Relaxed crystal structures

SrV3O9 (C2221), relaxed in r2SCAN:
{"group": "C222_1", "cell": {"a": 9.508, "b": 11.729, "c": 7.911}, "sites": [["Sr", "4a", 0.1048, 0, 0], ["V", "4a", 0.7609, 0, 0], ["V", "8c", 0.0112, 0.3369, 0.4631], ["O", "4b", 0, 0.3779, 0.25], ["O", "8c", 0.0183, 0.1993, 0.4808], ["O", "8c", 0.1467, 0.384, 0.9466], ["O", "8c", 0.138, 0.0216, 0.6659], ["O", "8c", 0.158, 0.3995, 0.5458]]}

GaV3O9 (P63/m), relaxed in r2SCAN:
{"group": "P6_3/m", "cell": {"a": 7.42, "c": 9.865}, "sites": [["Ga", "2b", 0, 0, 0], ["V", "6h", 0.3799, 0.2389, 0.25], ["O", "6h", 0.4973, 0.0817, 0.25], ["O", "12i", 0.2349, 0.1899, 0.113]]}

CoV3O9 (C2/c), relaxed in r2SCAN:
{"group": "C2/c", "cell": {"a": 13.655, "b": 6.804, "c": 9.711, "beta": 125.83}, "sites": [["Co", "4c", 0.25, 0.25, 0], ["V", "4e", 0, 0.4893, 0.25], ["V", "8f", 0.1273, 0.1024, 0.1848], ["O", "4a", 0, 0, 0], ["O", "8f", 0.0764, 0.3354, 0.1975], ["O", "8f", 0.1029, 0.374, 0.9148], ["O", "8f", 0.1685, 0.0373, 0.851], ["O", "8f", 0.2397, 0.1266, 0.1645]]}

CoV3O9 (C2/c), relaxed in r2SCAN+U:
{"group": "C2/c", "cell": {"a": 13.926, "b": 6.955, "c": 9.987, "beta": 126.24}, "sites": [["Co", "4c", 0.25, 0.25, 0], ["V", "4e", 0, 0.4853, 0.25], ["V", "8f", 0.1222, 0.1069, 0.1821], ["O", "4a", 0, 0, 0], ["O", "8f", 0.0704, 0.3384, 0.192], ["O", "8f", 0.1026, 0.3767, 0.9094], ["O", "8f", 0.1632, 0.0242, 0.8455], ["O", "8f", 0.2353, 0.1321, 0.1706]]}

TlV3O9 (C2/c), relaxed in r2SCAN:
{"group": "C2/c", "cell": {"a": 14.588, "b": 7.304, "c": 10.441, "beta": 125.81}, "sites": [["Tl", "4c", 0.25, 0.25, 0], ["V", "4e", 0, 0.4604, 0.25], ["V", "8f", 0.1131, 0.1017, 0.1763], ["O", "4a", 0, 0, 0], ["O", "8f", 0.0678, 0.3196, 0.1924], ["O", "8f", 0.0948, 0.4111, 0.9023], ["O", "8f", 0.1468, 0.026, 0.8288], ["O", "8f", 0.2241, 0.1247, 0.1717]]}

CuV3O9 (C2/c), relaxed in r2SCAN:
{"group": "C2/c", "cell": {"a": 13.767, "b": 6.9, "c": 9.826, "beta": 125.98}, "sites": [["Cu", "4c", 0.25, 0.25, 0], ["V", "4e", 0, 0.4864, 0.25], ["V", "8f", 0.1249, 0.1044, 0.1839], ["O", "4a", 0, 0, 0], ["O", "8f", 0.0764, 0.335, 0.1989], ["O", "8f", 0.0993, 0.378, 0.9146], ["O", "8f", 0.1638, 0.0301, 0.8484], ["O", "8f", 0.24, 0.1266, 0.1719]]}

CrV3O9 (C2/c), relaxed in r2SCAN:
{"group": "C2/c", "cell": {"a": 13.92, "b": 6.928, "c": 9.934, "beta": 125.87}, "sites": [["Cr", "4c", 0.25, 0.25, 0], ["V", "4e", 0, 0.4809, 0.25], ["V", "8f", 0.1235, 0.1022, 0.1819], ["O", "4a", 0, 0, 0], ["O", "8f", 0.0744, 0.331, 0.1964], ["O", "8f", 0.1009, 0.3831, 0.9092], ["O", "8f", 0.1649, 0.0354, 0.8445], ["O", "8f", 0.2338, 0.1266, 0.163]]}

CrV3O9 (P63/mmc), relaxed in r2SCAN:
{"group": "P6_3/mmc", "cell": {"a": 7.657, "c": 9.821}, "sites": [["Cr", "2a", 0, 0, 0], ["V", "6h", 0.1915, 0.383, 0.25], ["O", "6h", 0.4575, 0.915, 0.25], ["O", "12k", 0.1201, 0.2402, 0.1121]]}

NiV3O9 (P-1), relaxed in r2SCAN:
{"group": "P-1", "cell": {"a": 6.846, "b": 7.641, "c": 8.61, "alpha": 86.93, "beta": 67.83, "gamma": 63.58}, "sites": [["Ni", "1a", 0, 0, 0], ["Ni", "1g", 0, 0.5, 0.5], ["V", "2i", 0.1608, 0.0591, 0.3116], ["V", "2i", 0.2585, 0.244, 0.7603], ["V", "2i", 0.4382, 0.5767, 0.8199], ["O", "1b", 0, 0, 0.5], ["O", "1e", 0.5, 0.5, 0], ["O", "2i", 0.0561, 0.2983, 0.3247], ["O", "2i", 0.0699, 0.2064, 0.9383], ["O", "2i", 0.1489, 0.955, 0.1488], ["O", "2i", 0.168, 0.2759, 0.6056], ["O", "2i", 0.2788, 0.4551, 0.803], ["O", "2i", 0.2851, 0.8263, 0.831], ["O", "2i", 0.315, 0.4928, 0.3469], ["O", "2i", 0.4552, 0.9533, 0.2986]]}

GaAs3O9 (C2/c), relaxed in r2SCAN+U:
{"group": "C2/c", "cell": {"a": 13.526, "b": 6.699, "c": 9.732, "beta": 126.26}, "sites": [["Ga", "4c", 0.25, 0.25, 0], ["As", "4e", 0, 0.4758, 0.25], ["As", "8f", 0.1233, 0.0988, 0.1868], ["O", "4a", 0, 0, 0], ["O", "8f", 0.0626, 0.3313, 0.1737], ["O", "8f", 0.1049, 0.3996, 0.9213], ["O", "8f", 0.1469, 0.021, 0.8509], ["O", "8f", 0.2407, 0.1356, 0.1794]]}

GaV3O9 (C2/c), relaxed in r2SCAN:
{"group": "C2/c", "cell": {"a": 13.937, "b": 6.938, "c": 9.948, "beta": 125.86}, "sites": [["Ga", "4c", 0.25, 0.25, 0], ["V", "4e", 0, 0.4815, 0.25], ["V", "8f", 0.1228, 0.1033, 0.1814], ["O", "4a", 0, 0, 0], ["O", "8f", 0.0732, 0.3318, 0.1949], ["O", "8f", 0.1008, 0.3823, 0.9082], ["O", "8f", 0.1645, 0.0321, 0.8443], ["O", "8f", 0.2334, 0.1286, 0.1637]]}

CuV3O9 (C2/c), relaxed in r2SCAN:
{"group": "C2/c", "cell": {"a": 14.199, "b": 6.841, "c": 10.528, "beta": 132.02}, "sites": [["Cu", "4c", 0.25, 0.25, 0], ["V", "4e", 0, 0.4817, 0.25], ["V", "8f", 0.1259, 0.0946, 0.2043], ["O", "4a", 0, 0, 0], ["O", "8f", 0.0761, 0.3337, 0.2106], ["O", "8f", 0.1089, 0.3807, 0.9249], ["O", "8f", 0.1511, 0.0506, 0.856], ["O", "8f", 0.2499, 0.1179, 0.2303]]}

CuV3O9 (P-6c2), relaxed in r2SCAN:
{"group": "P-6c2", "cell": {"a": 7.134, "c": 9.871}, "sites": [["Cu", "2c", "1/3", "2/3", 0], ["V", "6k", 0.075, 0.2931, 0.25], ["O", "6k", 0.2561, 0.1914, 0.25], ["O", "12l", 0.114, 0.44, 0.1122]]}
